Relaxed point defects in Cs4TaIn5Se12 (I-42m)

Each is one defect in a periodic cell, named by the atoms that it adds and removes. Nearby atoms may have rearranged, and its site needn't be the most stable one. Unless it was free, the lattice is the bulk crystal's, which may come from another functional.

Cs in place of one Se atom (Cs13In15Se35Ta3, charge +2, atomic moments summing to 0.7 μB), loosely relaxed in r2SCAN:
66
Lattice="4.4747 -4.4747 -10.0429 -4.4747 4.4747 -10.0429 17.8986 8.9493 0" pbc="T T T"
Se 12.105 5.983 -18.485
Se 16.053 7.107 -18.463
Se 5.673 2.913 -18.405
Cs 8.877 4.524 -17.322
In 13.54 4.599 -16.83
In 4.384 4.391 -16.7
In 16.947 7.987 -16.032
Se 10.485 7.663 -15.333
Se 7.717 1.577 -15.196
Se 12.132 3.189 -15.111
Se 5.858 5.871 -15.062
Se 14.979 6.027 -15.067
Se 19.273 7.49 -14.989
Se 16.467 10.307 -14.973
Se 3.027 3.033 -14.867
In 9.092 0.147 -13.455
In 4.496 4.511 -13.362
In 13.499 4.545 -13.436
In 0.149 0.115 -13.23
Cs 17.786 4.597 -13.173
Cs 13.571 8.83 -13.154
Cs 9.008 4.518 -13.147
Cs 4.444 -0.021 -12.756
Cs -0.052 4.383 -12.689
Se 7.635 -1.333 -11.864
Se 7.726 7.737 -11.893
Se 10.527 10.523 -11.78
Se 10.409 1.472 -11.66
Se 1.562 1.514 -11.599
Se 14.831 3.123 -11.607
Se 12.078 5.881 -11.607
Se 5.932 3.198 -11.511
Se 3.171 5.936 -11.512
Se 16.644 7.66 -11.536
Se 20.687 5.464 -11.303
Se 14.415 11.744 -11.292
Ta 12.098 12.1 -10.666
Ta 13.459 4.507 -10.183
In 8.968 0.017 -10.066
Ta 4.575 4.591 -10.082
In 9.012 9.025 -10.071
In 0.173 0.127 -9.893
Cs 5.995 -2.835 -9.036
Se 14.87 5.912 -8.826
Se 12.113 3.166 -8.698
Se 5.986 6.01 -8.72
Se 3.246 3.249 -8.584
Se 7.372 1.187 -8.369
Se 10.448 7.641 -8.444
Se 1.647 -1.187 -8.201
Se -1.16 1.603 -8.219
Cs 8.986 4.413 -7.297
Cs 17.875 4.757 -7.23
Cs 13.715 8.919 -7.245
In 13.536 4.586 -6.938
In 4.662 4.681 -6.798
Cs 4.41 0.303 -6.558
Cs 0.277 4.403 -6.61
In 0.121 0.1 -6.543
Se 12.14 6.013 -5.294
Se 6.054 3.272 -5.164
Se 16.492 7.528 -5.015
Se 1.395 1.395 -4.584
In 13.468 4.52 -3.648
In 17.782 8.829 -3.22
Cs 8.984 4.539 -3.108

Ta in place of one Se atom (Cs12In15Se35Ta4, charge +1), loosely relaxed in r2SCAN:
66
Lattice="4.4747 -4.4747 -10.0429 -4.4747 4.4747 -10.0429 17.8986 8.9493 0" pbc="T T T"
Se 1.284 1.283 -18.775
Se 16.498 7.547 -18.535
Se 12.087 5.916 -18.356
Se 5.98 3.185 -18.326
Cs 9.062 4.476 -17.036
In 0.026 0.032 -16.67
In 4.496 4.496 -16.667
In 13.397 4.454 -16.668
Se 2.921 2.914 -15.171
Se 1.526 -1.319 -15.136
Se -1.31 1.531 -15.122
Se 10.373 7.551 -15.149
Se 7.526 1.439 -15.009
Se 11.943 2.997 -14.972
Se 14.77 5.82 -14.838
Se 5.744 5.745 -14.691
In 4.193 4.185 -13.398
In 8.96 0.027 -13.276
In 13.31 4.357 -13.299
Cs 4.559 -0.44 -13.24
In 0.684 0.676 -13.157
Cs 17.691 4.548 -12.877
Cs 13.502 8.74 -12.877
Cs 8.733 4.414 -12.819
Se 10.412 10.413 -11.77
Se 10.398 1.465 -11.682
Se 7.611 7.619 -11.681
Se 16.885 7.935 -11.727
Se 7.578 -1.359 -11.587
Se 20.862 5.68 -11.557
Se 14.632 11.903 -11.555
Se 5.178 2.498 -11.511
Se 2.512 5.184 -11.507
Se 14.689 2.993 -11.438
Se 11.947 5.743 -11.438
Ta 2.238 2.226 -10.507
Ta 4.21 4.203 -10.077
Ta 13.306 13.301 -10.078
Se 2.632 -0.114 -9.99
In 9.028 0.093 -9.957
Se -0.105 2.632 -10.004
Ta 13.361 4.412 -10.007
In 9.033 9.037 -10.024
In 17.852 8.906 -9.632
Se 5.671 5.667 -8.648
Se 14.78 5.826 -8.641
Se 12.023 3.078 -8.515
Se 7.649 1.507 -8.273
Se 10.384 7.616 -8.311
Se 3.085 3.079 -8.206
Cs 4.657 -0.021 -7.067
Cs -0.016 4.66 -7.08
Cs 8.949 4.589 -6.985
Cs 17.925 4.377 -6.94
Cs 13.325 8.974 -6.943
In 17.637 8.699 -6.783
In 13.438 4.488 -6.712
In 4.662 4.66 -6.51
Se 1.124 1.117 -5.093
Se 12.026 5.903 -5.109
Se 16.266 7.318 -5.054
Se 5.909 3.058 -4.953
In 13.456 4.513 -3.359
In 17.64 8.681 -3.347
Cs 4.036 0.081 -3.191
Cs 8.87 4.247 -2.757

Ta in place of one Se atom (Cs12In15Se35Ta4, charge +3), loosely relaxed in r2SCAN:
66
Lattice="4.4747 -4.4747 -10.0429 -4.4747 4.4747 -10.0429 17.8986 8.9493 0" pbc="T T T"
Se 1.286 1.304 -18.312
Se 5.953 3.183 -18.305
Se 11.852 5.693 -18.318
Cs 8.905 4.587 -16.901
In 17.594 8.641 -16.897
In 13.315 4.376 -16.668
In 4.532 4.55 -16.594
Se 18.778 7.052 -15.285
Se 16.018 9.829 -15.278
Se 10.378 7.554 -15.067
Se 3.172 3.172 -14.871
Se 14.669 5.722 -14.896
Se 11.883 2.945 -14.776
Se 5.923 5.946 -14.827
Se 7.092 0.71 -14.367
Cs 3.608 -0.15 -14.156
Cs -0.138 3.604 -14.124
In 9.962 1.01 -14.039
In 17.427 8.467 -13.51
In 8.923 8.935 -13.337
In 13.36 4.415 -13.159
In 4.518 4.533 -13.192
Cs 18.038 4.345 -12.929
Cs 13.303 9.101 -12.907
Cs 8.933 4.68 -12.807
Se 1.078 1.053 -11.993
Se 10.543 1.619 -11.655
Se 7.489 7.512 -11.698
Se 16.173 7.219 -11.638
Se 10.273 10.284 -11.594
Se 3.455 -2.787 -11.476
Se -2.778 3.452 -11.458
Se 14.798 3.088 -11.35
Se 5.864 3.133 -11.329
Se 3.11 5.871 -11.326
Se 12.045 5.854 -11.343
Se 7.521 -1.412 -11.128
In 17.677 8.706 -10.15
Ta 4.595 -4.351 -10.048
In 8.841 8.865 -9.973
In 9.236 0.31 -9.875
Ta 13.419 4.466 -9.926
Ta 4.62 4.634 -9.909
Cs 4.416 0.102 -9.486
Cs 0.098 4.439 -9.452
Se 12.002 12.005 -9.016
Se 6.054 6.075 -8.63
Se 12.036 3.091 -8.499
Se 14.784 5.825 -8.481
Se 19.207 7.438 -8.412
Se 16.426 10.239 -8.402
Se 7.631 1.495 -8.257
Se 3.339 3.346 -8.261
Se 10.152 7.395 -8.284
Cs 17.802 4.217 -7.278
Cs 13.171 8.846 -7.31
Cs 9.056 4.447 -6.87
In 17.693 8.711 -6.851
In 13.406 4.459 -6.624
In 4.777 4.78 -6.623
Se 12.022 5.911 -5.034
Se 17.168 8.186 -4.475
Se 5.203 2.621 -4.303
Ta 3.019 3.011 -3.404
In 0.89 0.874 -3.24
Cs 9.127 4.465 -2.767

Ta in place of one Se atom (Cs12In15Se35Ta4, charge -1), loosely relaxed in r2SCAN:
66
Lattice="4.4747 -4.4747 -10.0429 -4.4747 4.4747 -10.0429 17.8986 8.9493 0" pbc="T T T"
Ta 0.044 0.044 -20.015
Se 1.433 1.423 -18.647
Se 5.94 3.196 -18.461
Se 16.614 7.664 -18.49
Se 12.121 5.95 -18.363
Cs 9.066 4.373 -17.231
In 13.476 4.523 -16.681
In 0.105 0.097 -16.609
Se 7.581 1.396 -15.399
Se 10.335 7.517 -15.167
Se 1.607 -1.183 -15.03
Se -1.173 1.602 -15.032
Se 12.025 3.075 -14.985
Se 6.032 6.028 -15.035
Se 3.27 3.269 -14.883
Se 14.849 5.899 -14.859
Cs 4.713 -0.212 -13.66
In 13.398 4.448 -13.32
In 0.684 0.678 -13.128
In 4.684 4.688 -13.121
Cs 8.863 4.502 -13.047
Cs 17.904 4.734 -12.772
Cs 13.673 8.958 -12.771
Se 7.633 -1.316 -11.877
Se 10.394 1.447 -11.902
Se 16.939 7.998 -11.788
Se 10.4 10.409 -11.771
Se 7.607 7.616 -11.702
Se 14.772 3.068 -11.471
Se 12.021 5.82 -11.469
Se 3.172 -3.026 -11.407
Se -3.034 3.174 -11.415
Se 4.711 1.932 -11.161
Se 1.927 4.701 -11.158
Ta 2.247 2.241 -10.808
Ta 4.105 4.105 -10.174
In 9.02 0.069 -10.14
Ta 13.382 4.429 -10.031
In 9.028 9.038 -10.04
In 0.292 0.297 -9.871
Se 5.671 5.67 -8.983
Se 11.992 3.039 -8.626
Se 14.742 5.788 -8.589
Se 7.674 1.464 -8.416
Se 2.617 2.608 -8.359
Se 10.42 7.649 -8.328
Se 19.195 7.417 -8.218
Se 16.362 10.254 -8.221
Cs 4.583 -0.089 -7.363
Cs -0.078 4.577 -7.363
Cs 8.851 4.591 -7.19
In 4.413 4.407 -7.047
Cs 17.93 4.474 -6.818
Cs 13.419 8.976 -6.826
In 9.076 0.123 -6.653
In 13.335 4.384 -6.735
In 17.726 8.785 -6.615
Se 5.874 3.106 -5.351
Se 11.987 5.861 -5.133
Se 1.283 1.287 -4.968
Se 16.386 7.448 -4.742
Cs 4.256 0.237 -3.617
In 4.531 4.534 -3.568
In 13.457 4.518 -3.378
In 17.854 8.916 -3.227
Cs 8.971 4.389 -3.01

Ta in place of one Se atom (Cs12In15Se35Ta4, charge +2, atomic moments summing to 0.7 μB), loosely relaxed in r2SCAN:
66
Lattice="4.4747 -4.4747 -10.0429 -4.4747 4.4747 -10.0429 17.8986 8.9493 0" pbc="T T T"
Se 1.314 1.311 -18.817
Se 16.514 7.566 -18.519
Se 12.072 5.902 -18.372
Se 5.976 3.213 -18.282
Cs 9.064 4.526 -17.051
Cs 13.439 8.799 -16.947
In 0.055 0.054 -16.697
In 13.388 4.447 -16.681
In 4.5 4.506 -16.599
Se 1.551 -1.227 -15.087
Se -1.219 1.546 -15.08
Se 7.578 1.461 -15.09
Se 2.916 2.913 -15.103
Se 10.366 7.55 -15.144
Se 11.942 2.996 -14.976
Se 14.763 5.817 -14.851
Se 5.704 5.709 -14.562
Cs 4.645 -0.427 -13.292
In 9.021 0.078 -13.31
In 4.157 4.155 -13.291
In 13.312 4.362 -13.301
In 0.681 0.671 -13.17
Cs 8.828 4.472 -12.883
Cs 17.682 4.537 -12.856
Cs 13.486 8.73 -12.853
Se 16.888 7.935 -11.785
Se 10.418 10.421 -11.769
Se 10.428 1.497 -11.68
Se 7.609 7.621 -11.695
Se 7.637 -1.304 -11.616
Se 20.868 5.681 -11.567
Se 14.634 11.912 -11.563
Se 14.703 3.01 -11.439
Se 11.96 5.755 -11.437
Se 5.034 2.427 -11.341
Se 2.44 5.036 -11.335
Ta 2.141 2.126 -10.637
Ta 13.314 13.312 -10.085
Se 2.558 -0.174 -10.032
Se -0.161 2.551 -10.038
Ta 13.374 4.424 -10.008
In 9.028 9.036 -10.038
In 9.062 0.132 -9.944
Ta 4.182 4.171 -9.87
In 17.765 8.811 -9.617
Se 5.729 5.717 -8.779
Se 14.789 5.838 -8.633
Se 12.035 3.086 -8.52
Se 10.366 7.604 -8.329
Se 7.673 1.512 -8.23
Se 2.98 2.975 -8.178
Cs 4.696 -0.066 -7.113
Cs -0.059 4.701 -7.126
Cs 9.006 4.593 -7
Cs 13.273 8.962 -6.91
In 17.613 8.667 -6.781
In 13.443 4.496 -6.714
In 4.675 4.671 -6.584
Se 1.111 1.1 -5.128
Se 12.021 5.9 -5.107
Se 16.26 7.306 -5.056
Se 5.935 3.103 -5.039
In 13.461 4.522 -3.359
In 17.635 8.678 -3.354
Cs 4.05 0.171 -3.234
Cs 8.928 4.351 -2.826

Ta in place of one Se atom (Cs12In15Se35Ta4, charge -2, atomic moments summing to 0.7 μB), relaxed in r2SCAN:
66
Lattice="4.4747 -4.4747 -10.0429 -4.4747 4.4747 -10.0429 17.8986 8.9493 0" pbc="T T T"
Ta 0.039 0.04 -20.015
Se 1.423 1.416 -18.642
Se 5.937 3.195 -18.473
Se 16.608 7.658 -18.495
Se 12.12 5.958 -18.372
Cs 9.053 4.382 -17.235
In 13.472 4.525 -16.691
In 0.092 0.087 -16.601
Se 7.599 1.401 -15.412
Se 10.346 7.521 -15.124
Se 1.605 -1.195 -15.043
Se -1.19 1.603 -15.047
Se 12.021 3.073 -15.018
Se 6.033 6.027 -15.042
Se 3.271 3.27 -14.904
Se 14.854 5.909 -14.896
Cs 4.714 -0.165 -13.674
In 13.4 4.447 -13.337
In 0.69 0.689 -13.131
In 4.678 4.679 -13.096
Cs 8.863 4.505 -13.044
Cs 17.877 4.728 -12.76
Cs 13.668 8.931 -12.757
Se 7.634 -1.318 -11.895
Se 10.394 1.442 -11.911
Se 16.945 8.002 -11.79
Se 7.613 7.62 -11.695
Se 10.413 10.422 -11.748
Se 14.766 3.076 -11.5
Se 12.028 5.811 -11.498
Se 3.167 -3.029 -11.406
Se -3.036 3.169 -11.413
Se 4.701 1.902 -11.109
Se 1.899 4.695 -11.109
Ta 2.253 2.251 -10.798
In 9.016 0.065 -10.152
Ta 4.137 4.138 -10.138
Ta 13.388 4.433 -10.021
In 9.031 9.04 -10.036
In 0.302 0.307 -9.868
Se 5.721 5.72 -8.987
Se 12.001 3.047 -8.59
Se 14.741 5.789 -8.544
Se 7.674 1.46 -8.428
Se 2.594 2.59 -8.37
Se 10.425 7.649 -8.333
Se 19.17 7.396 -8.213
Se 16.34 10.225 -8.214
Cs 4.572 -0.072 -7.4
Cs -0.066 4.566 -7.397
Cs 8.86 4.578 -7.196
In 4.407 4.405 -7.096
Cs 17.901 4.468 -6.809
Cs 13.411 8.949 -6.815
In 9.083 0.13 -6.66
In 13.339 4.388 -6.712
In 17.716 8.771 -6.61
Se 5.877 3.119 -5.371
Se 11.991 5.871 -5.089
Se 1.28 1.283 -4.964
Se 16.381 7.443 -4.723
Cs 4.305 0.237 -3.632
In 4.537 4.533 -3.588
In 13.468 4.527 -3.357
In 17.856 8.916 -3.224
Cs 8.979 4.389 -3.009

Ta in place of one Cs atom (Cs11In15Se36Ta4, charge +4), relaxed in r2SCAN:
66
Lattice="4.4747 -4.4747 -10.0429 -4.4747 4.4747 -10.0429 17.8986 8.9493 0" pbc="T T T"
Se 1.535 1.7 -18.67
Se 16.516 7.963 -18.654
Se 5.785 2.934 -18.344
Se 11.86 5.841 -18.302
Cs 9.03 4.314 -17.092
In 0.174 0.221 -16.916
In 4.489 4.375 -16.693
In 13.32 4.475 -16.649
Se 7.548 1.038 -15.465
Se -0.685 2.187 -15.426
Se 1.415 -1.292 -15.303
Se 5.697 5.948 -15.051
Se 10.256 7.559 -15.062
Se 2.745 3.158 -15.049
Se 11.938 3.042 -14.863
Se 14.711 5.935 -14.907
In 0.263 0.376 -13.64
In 4.289 4.675 -13.352
Cs 4.337 0.003 -13.283
In 13.349 4.498 -13.279
In 8.407 0.216 -13.244
Cs 17.747 4.595 -13.042
Cs 8.939 4.653 -12.939
Cs 13.014 8.896 -12.781
Cs -0.01 4.511 -12.546
Se 16.43 8.013 -12.207
Se 7.219 -1.488 -11.774
Se 1.612 1.458 -11.717
Se 5.643 3.044 -11.747
Se 7.396 7.584 -11.722
Se 10.085 10.515 -11.69
Se 3.166 -3.023 -11.629
Se 10.007 1.288 -11.617
Se 14.823 3.159 -11.454
Se 11.962 5.777 -11.366
Se 3.137 6.009 -11.4
Se -3.068 3.18 -11.251
In -0.248 0.324 -10.407
In 8.785 -0.404 -10.054
Ta 4.375 4.342 -10.127
Ta 4.551 -4.183 -10.045
Ta 13.404 4.43 -9.983
In 8.772 9.009 -10.012
Se 2.786 2.963 -8.949
Se 12.082 2.99 -8.557
Se 14.74 5.846 -8.556
Se 5.793 5.323 -8.459
Se 10.237 7.641 -8.351
Se 7.041 0.788 -8.333
Se 16.947 9.676 -8.074
Se 3.298 -0.257 -7.968
Cs -0.116 4.199 -7.249
Cs 13.267 8.971 -7.164
Cs 9.092 4.58 -7.126
Cs 17.732 4.278 -7.035
In 4.216 3.755 -6.913
Ta 5.356 -0.322 -6.761
In 13.374 4.457 -6.691
In 0.96 -0.056 -6.51
Se 5.284 1.791 -5.521
Se 11.931 5.931 -5.163
Se 17.342 7.333 -5.031
Se 1.651 1.64 -4.701
In 0.235 0.036 -3.271
In 13.265 4.55 -3.34
Cs 8.94 4.698 -2.849

Ta in place of one Cs atom (Cs11In15Se36Ta4, charge +3, atomic moments summing to 0.7 μB), relaxed in r2SCAN:
66
Lattice="4.4747 -4.4747 -10.0429 -4.4747 4.4747 -10.0429 17.8986 8.9493 0" pbc="T T T"
Se 1.561 1.732 -18.641
Se 16.552 7.996 -18.642
Se 5.786 2.972 -18.418
Se 11.879 5.86 -18.286
Cs 9.017 4.26 -17.12
In 0.208 0.246 -16.882
In 4.515 4.366 -16.711
In 13.326 4.479 -16.635
Se 7.567 1.026 -15.482
Se -0.73 2.119 -15.365
Se 1.434 -1.302 -15.286
Se 2.801 3.045 -15.143
Se 10.266 7.565 -15.053
Se 5.682 5.913 -15.01
Se 11.94 3.046 -14.859
Se 14.716 5.939 -14.891
In 0.257 0.347 -13.608
In 4.19 4.59 -13.402
Cs 4.341 0.016 -13.253
In 8.392 0.17 -13.269
In 13.336 4.506 -13.273
Cs 8.879 4.635 -12.96
Cs 17.768 4.617 -13.017
Cs 13.082 8.958 -12.795
Cs -0.027 4.502 -12.59
Se 16.457 7.985 -12.124
Se 7.213 -1.497 -11.754
Se 5.632 3.042 -11.771
Se 9.962 1.313 -11.655
Se 1.606 1.471 -11.707
Se 7.403 7.612 -11.705
Se 10.11 10.514 -11.688
Se 3.146 -3 -11.624
Se 14.808 3.16 -11.453
Se 11.953 5.792 -11.362
Se 3.088 5.975 -11.441
Se -3.069 3.246 -11.241
In -0.225 0.353 -10.351
Ta 4.359 4.338 -10.159
Ta 4.555 -4.12 -10.032
In 8.696 -0.304 -10.027
Ta 13.395 4.438 -9.979
In 8.789 9.021 -9.999
Se 2.83 2.927 -8.965
Se 14.741 5.844 -8.551
Se 12.084 2.994 -8.549
Se 5.787 5.332 -8.51
Se 7.085 0.905 -8.257
Se 10.242 7.638 -8.334
Se 3.191 -0.501 -8.043
Se 16.959 9.731 -8.035
Cs -0.062 4.242 -7.259
Cs 13.315 9.014 -7.164
Cs 9.043 4.505 -7.137
Cs 17.793 4.337 -7.022
In 4.287 3.723 -6.923
Ta 5.314 -0.397 -6.798
In 13.375 4.456 -6.684
In 1.059 -0.031 -6.542
Se 5.189 1.707 -5.535
Se 11.93 5.93 -5.159
Se 17.402 7.36 -5.036
Se 1.612 1.711 -4.705
In 0.227 0.095 -3.285
In 13.273 4.558 -3.332
Cs 8.879 4.645 -2.836

Ta in place of one In atom (Cs12In14Se36Ta4, charge +2), loosely relaxed in r2SCAN:
66
Lattice="4.4747 -4.4747 -10.0429 -4.4747 4.4747 -10.0429 17.8986 8.9493 0" pbc="T T T"
Se 1.364 1.365 -18.645
Se 16.541 7.594 -18.644
Se 5.87 3.092 -18.388
Se 12.028 5.855 -18.389
Cs 8.949 4.474 -17.104
In 0.003 0.005 -16.769
In 4.5 4.491 -16.694
In 13.401 4.458 -16.696
Se 7.524 1.392 -15.179
Se 10.376 7.561 -15.178
Se 1.402 -1.398 -15.076
Se -1.402 1.408 -15.08
Se 3.064 3.062 -14.923
Se 12.004 3.058 -14.941
Se 5.896 5.891 -14.939
Se 14.835 5.89 -14.924
In -0.003 0.004 -13.397
In 4.493 4.495 -13.328
In 13.406 4.455 -13.33
Cs 4.576 0.066 -13.028
Cs 17.837 4.379 -13.028
Cs 8.95 4.475 -13.003
Cs 0.061 4.58 -13.03
Cs 13.318 8.889 -13.028
Se 7.528 -1.421 -11.751
Se 10.334 1.381 -11.758
Se 7.567 7.569 -11.762
Se 10.369 10.377 -11.751
Se 3.111 -3.103 -11.535
Se 1.354 1.369 -11.525
Se -3.111 3.113 -11.538
Se 5.848 3.105 -11.462
Se 14.796 3.103 -11.465
Se 3.104 5.847 -11.462
Se 12.053 5.845 -11.464
Se 16.531 7.594 -11.53
In 8.951 -0.004 -10.053
In 8.948 8.954 -10.056
Ta -0.006 0.003 -10.048
Ta 4.47 4.469 -10.032
Ta 13.431 4.481 -10.034
Se 1.363 -1.364 -8.575
Se 3.092 3.087 -8.598
Se 12.059 3.109 -8.607
Se 5.843 5.841 -8.606
Se 14.809 5.862 -8.601
Se 16.526 10.315 -8.571
Se 7.578 1.391 -8.344
Se 10.323 7.56 -8.347
Cs 4.6 0.052 -7.067
Cs 17.847 4.356 -7.067
Cs 8.951 4.476 -7.061
Cs 0.054 4.591 -7.067
Cs 13.297 8.901 -7.066
In 4.483 4.48 -6.741
In 13.418 4.471 -6.743
In 17.898 8.946 -6.709
Se 5.87 3.047 -5.135
Se 12.031 5.906 -5.138
Se 1.399 1.403 -5.039
Se 16.493 7.551 -5.035
In -0.002 0.005 -3.356
In 4.469 4.466 -3.383
In 13.431 4.489 -3.384
Cs 8.95 4.475 -2.964
Ta 0.002 0.005 -0.028

Ta in place of one In atom (Cs12In14Se36Ta4, charge +1, atomic moments summing to 0.7 μB), loosely relaxed in r2SCAN:
66
Lattice="4.4747 -4.4747 -10.0429 -4.4747 4.4747 -10.0429 17.8986 8.9493 0" pbc="T T T"
Se 1.358 1.358 -18.618
Se 16.546 7.598 -18.617
Se 5.877 3.096 -18.382
Se 12.021 5.853 -18.382
Cs 8.95 4.475 -17.094
In 0.002 0.004 -16.76
In 4.495 4.485 -16.691
In 13.405 4.464 -16.692
Se 7.532 1.401 -15.179
Se 10.369 7.552 -15.179
Se 1.407 -1.403 -15.066
Se -1.408 1.413 -15.07
Se 3.069 3.066 -14.92
Se 12 3.055 -14.939
Se 5.901 5.894 -14.939
Se 14.829 5.885 -14.922
In -0.002 0.006 -13.396
In 4.492 4.493 -13.328
In 13.407 4.457 -13.329
Cs 4.527 0.011 -13.016
Cs 17.891 4.427 -13.018
Cs 0.006 4.53 -13.02
Cs 8.95 4.476 -13
Cs 13.367 8.945 -13.018
Se 7.546 -1.403 -11.75
Se 10.346 1.395 -11.751
Se 7.555 7.557 -11.754
Se 10.351 10.36 -11.75
Se 3.117 -3.112 -11.571
Se -3.117 3.119 -11.573
Se 1.353 1.363 -11.536
Se 5.845 3.099 -11.466
Se 14.801 3.106 -11.468
Se 3.099 5.844 -11.467
Se 12.055 5.852 -11.466
Se 16.538 7.596 -11.54
In 8.944 8.951 -10.051
Ta -0.004 0.003 -10.039
In 8.955 0.001 -10.049
Ta 4.476 4.475 -10.036
Ta 13.425 4.475 -10.037
Se 1.364 -1.365 -8.559
Se 3.101 3.098 -8.604
Se 12.053 3.103 -8.607
Se 5.848 5.848 -8.607
Se 14.8 5.853 -8.606
Se 16.526 10.318 -8.556
Se 7.581 1.397 -8.337
Se 10.319 7.553 -8.339
Cs 4.563 0.004 -7.08
Cs 17.895 4.392 -7.08
Cs 8.95 4.475 -7.052
Cs 0.005 4.556 -7.079
Cs 13.334 8.948 -7.079
In -0.002 0.001 -6.717
In 4.481 4.479 -6.742
In 13.42 4.473 -6.743
Se 1.407 1.411 -5.065
Se 5.879 3.055 -5.136
Se 12.022 5.898 -5.138
Se 16.487 7.543 -5.063
In -0.002 0.003 -3.377
In 4.476 4.475 -3.382
In 13.424 4.481 -3.383
Cs 8.95 4.475 -2.961
Ta 0.002 0.003 -0.03

In in place of one Se atom (Cs12In16Se35Ta3, charge +1), loosely relaxed in r2SCAN:
66
Lattice="4.4747 -4.4747 -10.0429 -4.4747 4.4747 -10.0429 17.8986 8.9493 0" pbc="T T T"
Ta 17.896 8.947 -20.006
Se 5.841 3.057 -18.555
Se 16.511 7.56 -18.561
Se 1.373 1.367 -18.542
Se 11.996 5.834 -18.366
Cs 8.935 4.473 -17.166
In 13.399 4.462 -16.677
In 17.877 8.921 -16.711
Se 7.483 1.303 -15.324
Se 10.318 7.506 -15.16
Se 1.418 -1.392 -15.064
Se -1.386 1.416 -15.069
Se 3.073 3.068 -15.051
Se 5.894 5.892 -15.124
Se 11.992 3.054 -14.912
Se 14.819 5.877 -14.922
In 4.51 4.507 -13.483
In 13.42 4.476 -13.307
In 17.872 8.922 -13.316
Cs 8.995 4.597 -13.059
Cs 4.278 0.086 -12.889
Cs 0.089 4.27 -12.891
Cs 17.971 4.514 -12.85
Cs 13.455 9.025 -12.851
Se 7.591 -1.366 -12.062
Se 10.423 1.473 -11.826
Se 7.518 7.528 -11.735
Se 10.311 10.32 -11.717
Se 1.354 1.35 -11.561
Se 5.891 3.14 -11.62
Se 3.142 5.887 -11.623
Se 16.472 7.529 -11.632
Se 14.822 3.127 -11.454
Se 3.188 -3.07 -11.401
Se -3.074 3.192 -11.409
Se 12.077 5.876 -11.447
In 8.995 0.039 -10.189
Ta 4.503 4.501 -10.196
Ta 13.45 4.499 -10.022
In 8.916 8.928 -10.028
In 17.836 8.892 -9.912
Se 3.106 3.104 -8.796
Se 5.869 5.871 -8.742
Se 12.058 3.105 -8.628
Se 14.807 5.856 -8.554
Se 7.539 1.358 -8.512
Se 10.293 7.531 -8.323
Se 19.192 7.478 -8.159
Se 16.419 10.242 -8.16
Cs 4.503 -0.088 -7.238
Cs -0.085 4.496 -7.236
Cs 8.948 4.459 -7.13
In 4.481 4.483 -6.964
Cs 17.878 4.323 -6.912
Cs 13.265 8.925 -6.915
In 8.94 -0.016 -6.799
In 13.414 4.465 -6.728
In 17.39 8.444 -6.651
Se 5.786 3.012 -5.286
Se 11.975 5.846 -5.123
In 2.478 2.468 -4.763
Se 16.335 7.392 -4.652
In 4.653 4.648 -3.528
In 0.233 0.244 -3.433
In 13.406 4.465 -3.366
Cs 9.063 4.521 -3.029

In in place of one Se atom (Cs12In16Se35Ta3, charge +3), relaxed in r2SCAN:
66
Lattice="4.4747 -4.4747 -10.0429 -4.4747 4.4747 -10.0429 17.8986 8.9493 0" pbc="T T T"
Se 16.575 7.632 -18.963
Se 1.433 1.442 -18.806
Se 11.956 5.798 -18.387
Se 5.901 3.128 -18.233
In 0.036 0.045 -17.068
Cs 8.911 4.553 -16.955
In 4.518 4.514 -16.536
Se 19.124 7.396 -15.397
Se 16.338 10.182 -15.394
Se 10.462 7.623 -15.15
Se 14.979 6.031 -15.082
Se 7.568 1.448 -15.02
Se 3.077 3.076 -14.78
Se 12.17 3.218 -14.774
Se 5.913 5.908 -14.771
In 16.89 7.946 -14.216
In 8.997 0.05 -13.259
In 13.641 4.689 -13.301
In 4.504 4.499 -13.178
Cs 13.226 9.159 -13.16
Cs 4.64 0.09 -13.012
Cs 0.092 4.636 -13.011
Cs 9.023 4.477 -12.831
Se 16.073 7.127 -11.936
Se 7.544 7.542 -11.785
Se 3.186 -3.004 -11.694
Se -3.008 3.189 -11.69
Se 10.339 10.341 -11.658
Se 7.579 -1.372 -11.608
Se 10.388 1.437 -11.582
Se 14.993 3.281 -11.465
Se 12.231 6.04 -11.464
Se 5.835 3.091 -11.3
Se 3.095 5.836 -11.303
In 1.325 1.328 -10.243
Ta 13.682 4.731 -10.07
In 8.891 8.89 -10.047
In 8.989 0.038 -9.895
Ta 4.46 4.46 -9.884
In 16.882 7.939 -9.713
Se 1.348 -1.29 -8.67
Se -1.293 1.352 -8.667
Se 12.32 3.366 -8.651
Se 5.829 5.83 -8.458
Se 15.053 6.103 -8.524
Se 3.064 3.067 -8.429
Se 10.273 7.482 -8.344
Se 7.607 1.426 -8.188
Cs 17.944 4.32 -7.269
Cs 13.267 8.998 -7.271
Cs 4.65 -0.016 -6.995
Cs -0.023 4.65 -6.996
Cs 9.031 4.438 -6.912
In 0.116 0.116 -6.774
In 13.576 4.619 -6.662
In 8.883 8.883 -6.714
In 4.497 4.497 -6.556
Se 1.523 1.522 -5.111
Se 12.102 5.983 -5.112
Se 16.596 7.647 -5.117
Se 5.922 3.094 -4.976
In 0.105 0.105 -3.479
In 13.445 4.495 -3.349
Cs 13.633 8.754 -3.122
Cs 8.954 4.547 -2.789
Ta 0.082 0.088 -0.22
